Relaxed structures from a DFT study of SiH adsorbed on Mo(110) precovered with 10.7 O per nm²

They can include metastable forms and reference structures, such as a clean host or a free molecule. Learned potentials proposed many of the starting structures, and made any amorphous part.

A slab (HMo64O12Si), relaxed in rev-vdW-DF2 with the first 32 atoms held:
78
Lattice="10.9074 0 0 -3.6358 10.2836 0 0 0 22.5" pbc="T T F"
Mo 0 0 6
Mo 2.727 0 6
Mo 5.454 0 6
Mo 8.181 0 6
Mo -0.909 2.571 6
Mo 1.818 2.571 6
Mo 4.545 2.571 6
Mo 7.272 2.571 6
Mo -1.818 5.142 6
Mo 0.909 5.142 6
Mo 3.636 5.142 6
Mo 6.363 5.142 6
Mo -2.727 7.713 6
Mo 0 7.713 6
Mo 2.727 7.713 6
Mo 5.454 7.713 6
Mo 0.909 1.285 8.226
Mo 3.636 1.285 8.226
Mo 6.363 1.285 8.226
Mo 9.089 1.285 8.226
Mo 0 3.856 8.226
Mo 2.727 3.856 8.226
Mo 5.454 3.856 8.226
Mo 8.181 3.856 8.226
Mo -0.909 6.427 8.226
Mo 1.818 6.427 8.226
Mo 4.545 6.427 8.226
Mo 7.272 6.427 8.226
Mo -1.818 8.998 8.226
Mo 0.909 8.998 8.226
Mo 3.636 8.998 8.226
Mo 6.363 8.998 8.226
Mo 5.51 0.013 10.448
Mo 3.61 5.129 10.418
Mo 5.465 7.693 10.432
Mo -3.592 10.275 10.441
Mo -0.903 2.553 10.481
Mo 1.813 2.563 10.473
Mo 4.557 2.561 10.473
Mo 7.291 2.564 10.467
Mo 6.367 5.125 10.452
Mo 9.093 5.127 10.469
Mo 0.894 5.158 10.536
Mo -2.691 7.673 10.463
Mo 0.061 7.689 10.451
Mo 2.757 7.694 10.472
Mo -0.862 10.257 10.486
Mo 4.591 10.252 10.497
Mo 4.437 6.278 12.612
Mo 7.144 6.399 12.647
Mo -1.556 8.911 12.62
Mo 6.616 9.009 12.649
Mo 1.297 9.116 12.642
Mo 1.034 1.201 12.719
Mo 3.73 1.246 12.74
Mo 9.213 1.241 12.74
Mo 6.517 1.262 12.725
Mo -0.017 3.731 12.743
Mo 5.433 3.747 12.664
Mo 2.704 3.763 12.663
Mo 8.121 3.797 12.738
Mo -1.106 6.255 12.749
Mo 3.895 8.95 12.764
Mo 1.558 6.542 12.935
O 0.035 7.806 13.625
O 2.972 5.492 13.788
O 2.373 0.205 13.866
O 7.795 0.281 13.919
O 10.556 0.277 13.92
O 5.106 0.363 13.927
O 1.326 2.836 13.913
O 4.056 2.918 13.885
O 6.723 2.921 13.939
O 9.465 2.861 13.931
O 0.231 5.336 13.946
O 8.377 5.47 13.937
Si 5.568 7.586 14.408
H 5.508 7.639 15.904

A slab (HMo64O12Si), relaxed in rev-vdW-DF2 with the first 32 atoms held:
78
Lattice="10.9074 0 0 -3.6358 10.2836 0 0 0 22.5" pbc="T T F"
Mo 0 0 6
Mo 2.727 0 6
Mo 5.454 0 6
Mo 8.181 0 6
Mo -0.909 2.571 6
Mo 1.818 2.571 6
Mo 4.545 2.571 6
Mo 7.272 2.571 6
Mo -1.818 5.142 6
Mo 0.909 5.142 6
Mo 3.636 5.142 6
Mo 6.363 5.142 6
Mo -2.727 7.713 6
Mo 0 7.713 6
Mo 2.727 7.713 6
Mo 5.454 7.713 6
Mo 0.909 1.285 8.226
Mo 3.636 1.285 8.226
Mo 6.363 1.285 8.226
Mo 9.089 1.285 8.226
Mo 0 3.856 8.226
Mo 2.727 3.856 8.226
Mo 5.454 3.856 8.226
Mo 8.181 3.856 8.226
Mo -0.909 6.427 8.226
Mo 1.818 6.427 8.226
Mo 4.545 6.427 8.226
Mo 7.272 6.427 8.226
Mo -1.818 8.998 8.226
Mo 0.909 8.998 8.226
Mo 3.636 8.998 8.226
Mo 6.363 8.998 8.226
Mo 0.017 0.015 10.417
Mo 3.627 5.123 10.432
Mo 5.472 7.692 10.43
Mo -0.879 10.273 10.449
Mo 7.313 2.544 10.486
Mo -0.888 2.56 10.496
Mo 1.83 2.566 10.455
Mo 4.564 2.552 10.481
Mo -1.792 5.125 10.473
Mo 0.909 5.141 10.489
Mo 6.392 5.116 10.452
Mo -2.698 7.695 10.461
Mo 0.03 7.691 10.465
Mo 2.755 7.697 10.502
Mo 1.873 10.246 10.499
Mo 4.582 10.251 10.505
Mo 4.582 6.235 12.638
Mo 7.255 6.411 12.637
Mo -1.716 9 12.568
Mo 6.543 8.999 12.641
Mo 3.746 1.249 12.661
Mo 6.507 1.192 12.731
Mo 9.216 1.237 12.747
Mo 1.057 1.252 12.696
Mo 5.501 3.725 12.661
Mo 0.074 3.815 12.733
Mo 2.778 3.8 12.705
Mo -0.918 6.416 12.746
Mo 1.867 6.367 12.739
Mo 0.969 8.982 12.747
Mo 8.195 3.838 12.755
Mo 3.824 8.836 12.839
O 5.017 0.331 13.889
O 7.808 0.265 13.909
O 10.658 0.253 13.897
O 1.41 2.84 13.908
O 4.111 2.847 13.866
O 6.798 2.892 13.906
O 9.558 2.89 13.899
O 3.212 5.412 13.911
O 0.41 5.469 13.903
O 8.527 5.516 13.894
O 2.305 8.029 13.91
O -0.547 8.12 13.877
Si 5.663 7.542 14.443
H 5.603 7.577 15.939

A slab (HMo64O12Si), relaxed in rev-vdW-DF2 with the first 32 atoms held:
78
Lattice="10.9074 0 0 -3.6358 10.2836 0 0 0 22.5" pbc="T T F"
Mo 0 0 6
Mo 2.727 0 6
Mo 5.454 0 6
Mo 8.181 0 6
Mo -0.909 2.571 6
Mo 1.818 2.571 6
Mo 4.545 2.571 6
Mo 7.272 2.571 6
Mo -1.818 5.142 6
Mo 0.909 5.142 6
Mo 3.636 5.142 6
Mo 6.363 5.142 6
Mo -2.727 7.713 6
Mo 0 7.713 6
Mo 2.727 7.713 6
Mo 5.454 7.713 6
Mo 0.909 1.285 8.226
Mo 3.636 1.285 8.226
Mo 6.363 1.285 8.226
Mo 9.089 1.285 8.226
Mo 0 3.856 8.226
Mo 2.727 3.856 8.226
Mo 5.454 3.856 8.226
Mo 8.181 3.856 8.226
Mo -0.909 6.427 8.226
Mo 1.818 6.427 8.226
Mo 4.545 6.427 8.226
Mo 7.272 6.427 8.226
Mo -1.818 8.998 8.226
Mo 0.909 8.998 8.226
Mo 3.636 8.998 8.226
Mo 6.363 8.998 8.226
Mo 3.611 5.131 10.413
Mo 6.375 5.12 10.437
Mo 9.087 5.124 10.441
Mo 0.062 7.685 10.45
Mo 5.469 7.693 10.447
Mo -3.587 10.278 10.447
Mo 5.506 0.014 10.461
Mo -0.896 2.563 10.482
Mo 1.822 2.567 10.462
Mo 4.551 2.563 10.472
Mo 7.29 2.564 10.465
Mo 0.898 5.157 10.498
Mo -2.681 7.668 10.473
Mo 2.752 7.701 10.525
Mo -0.871 10.258 10.481
Mo 4.601 10.26 10.498
Mo 4.527 6.253 12.598
Mo 7.178 6.399 12.648
Mo -1.532 8.905 12.634
Mo 1.019 1.211 12.718
Mo 6.492 1.243 12.73
Mo 9.191 1.218 12.734
Mo 3.709 1.26 12.737
Mo -0.037 3.746 12.663
Mo 5.415 3.747 12.651
Mo 2.66 3.832 12.673
Mo 8.101 3.781 12.722
Mo -1.08 6.213 12.719
Mo 6.621 9.008 12.668
Mo 1.228 9.139 12.658
Mo 3.949 8.932 12.846
Mo 1.567 6.538 12.944
O -0.028 7.667 13.647
O 3.015 5.533 13.782
O 2.336 0.214 13.868
O 7.798 0.322 13.946
O 10.553 0.278 13.923
O 5.061 0.409 13.941
O 1.272 2.903 13.891
O 4.021 2.945 13.87
O 6.706 2.914 13.929
O 9.486 2.895 13.888
O 8.452 5.45 13.921
O 2.447 8.146 13.913
Si 5.652 7.546 14.427
H 5.541 7.576 15.92

A slab (HMo64O12Si), relaxed in rev-vdW-DF2 with the first 32 atoms held:
78
Lattice="10.9074 0 0 -3.6358 10.2836 0 0 0 22.5" pbc="T T F"
Mo 0 0 6
Mo 2.727 0 6
Mo 5.454 0 6
Mo 8.181 0 6
Mo -0.909 2.571 6
Mo 1.818 2.571 6
Mo 4.545 2.571 6
Mo 7.272 2.571 6
Mo -1.818 5.142 6
Mo 0.909 5.142 6
Mo 3.636 5.142 6
Mo 6.363 5.142 6
Mo -2.727 7.713 6
Mo 0 7.713 6
Mo 2.727 7.713 6
Mo 5.454 7.713 6
Mo 0.909 1.285 8.226
Mo 3.636 1.285 8.226
Mo 6.363 1.285 8.226
Mo 9.089 1.285 8.226
Mo 0 3.856 8.226
Mo 2.727 3.856 8.226
Mo 5.454 3.856 8.226
Mo 8.181 3.856 8.226
Mo -0.909 6.427 8.226
Mo 1.818 6.427 8.226
Mo 4.545 6.427 8.226
Mo 7.272 6.427 8.226
Mo -1.818 8.998 8.226
Mo 0.909 8.998 8.226
Mo 3.636 8.998 8.226
Mo 6.363 8.998 8.226
Mo 0.021 0.005 10.429
Mo 3.633 5.115 10.433
Mo 5.482 7.692 10.426
Mo 4.575 2.548 10.484
Mo -0.902 2.568 10.491
Mo 1.831 2.561 10.476
Mo 7.299 2.551 10.464
Mo -1.804 5.131 10.465
Mo 0.909 5.134 10.489
Mo 6.394 5.126 10.453
Mo -2.705 7.7 10.466
Mo 0.025 7.693 10.476
Mo 2.766 7.693 10.502
Mo 1.876 10.249 10.495
Mo -0.883 10.274 10.478
Mo 4.583 10.254 10.464
Mo 4.585 6.205 12.64
Mo 7.251 6.45 12.639
Mo 6.542 1.134 12.739
Mo 3.765 1.195 12.728
Mo 1.018 1.289 12.709
Mo 9.181 1.28 12.663
Mo 5.489 3.705 12.65
Mo 0.057 3.844 12.736
Mo 2.78 3.765 12.72
Mo 8.166 3.871 12.746
Mo 1.871 6.323 12.733
Mo 3.802 8.824 12.747
Mo 1.028 8.918 12.735
Mo -1.678 9.033 12.656
Mo 6.505 9.067 12.662
Mo -0.919 6.449 12.754
O 2.32 0.336 13.895
O 5.125 0.26 13.903
O 10.49 0.366 13.889
O 4.133 2.843 13.887
O 6.813 2.81 13.871
O 1.372 2.906 13.928
O 9.514 2.901 13.866
O 3.207 5.392 13.916
O 0.416 5.489 13.912
O 8.524 5.542 13.89
O 2.366 8.004 13.894
O -0.465 8.077 13.905
Si 5.611 7.589 14.432
H 5.491 7.601 15.924

A slab (Mo64O12), relaxed in rev-vdW-DF2 with the first 32 atoms held:
76
Lattice="10.9074 0 0 -3.6358 10.2836 0 0 0 22.5" pbc="T T F"
Mo 0 0 6
Mo 2.727 0 6
Mo 5.454 0 6
Mo 8.181 0 6
Mo -0.909 2.571 6
Mo 1.818 2.571 6
Mo 4.545 2.571 6
Mo 7.272 2.571 6
Mo -1.818 5.142 6
Mo 0.909 5.142 6
Mo 3.636 5.142 6
Mo 6.363 5.142 6
Mo -2.727 7.713 6
Mo 0 7.713 6
Mo 2.727 7.713 6
Mo 5.454 7.713 6
Mo 0.909 1.285 8.226
Mo 3.636 1.285 8.226
Mo 6.363 1.285 8.226
Mo 9.089 1.285 8.226
Mo 0 3.856 8.226
Mo 2.727 3.856 8.226
Mo 5.454 3.856 8.226
Mo 8.181 3.856 8.226
Mo -0.909 6.427 8.226
Mo 1.818 6.427 8.226
Mo 4.545 6.427 8.226
Mo 7.272 6.427 8.226
Mo -1.818 8.998 8.226
Mo 0.909 8.998 8.226
Mo 3.636 8.998 8.226
Mo 6.363 8.998 8.226
Mo 5.46 7.687 10.406
Mo -3.629 10.271 10.445
Mo 7.325 2.541 10.494
Mo -0.881 2.552 10.495
Mo 1.833 2.572 10.459
Mo 4.57 2.561 10.485
Mo -1.781 5.119 10.47
Mo 0.915 5.143 10.488
Mo 3.648 5.138 10.466
Mo 6.395 5.123 10.456
Mo -2.713 7.697 10.47
Mo 0.023 7.693 10.472
Mo 2.74 7.698 10.477
Mo -0.89 10.269 10.46
Mo 1.865 10.253 10.496
Mo 4.581 10.252 10.483
Mo 4.623 6.306 12.64
Mo 7.257 6.394 12.583
Mo -1.764 9.007 12.577
Mo 6.537 1.188 12.733
Mo 1.091 1.29 12.7
Mo 3.762 1.264 12.657
Mo 5.519 3.741 12.666
Mo 0.085 3.824 12.736
Mo 2.798 3.815 12.723
Mo 1.87 6.367 12.737
Mo 3.774 8.835 12.704
Mo 6.439 8.895 12.654
Mo 0.937 8.984 12.748
Mo 9.261 1.22 12.758
Mo 8.216 3.814 12.754
Mo -0.909 6.433 12.753
O 10.805 0.058 13.822
O 7.87 0.201 13.867
O 5.027 0.334 13.879
O 1.425 2.857 13.924
O 4.131 2.859 13.873
O 6.811 2.873 13.902
O 9.577 2.86 13.905
O 0.421 5.485 13.91
O 3.292 5.46 13.885
O 8.503 5.526 13.867
O 2.327 8.028 13.877
O -0.558 8.135 13.889
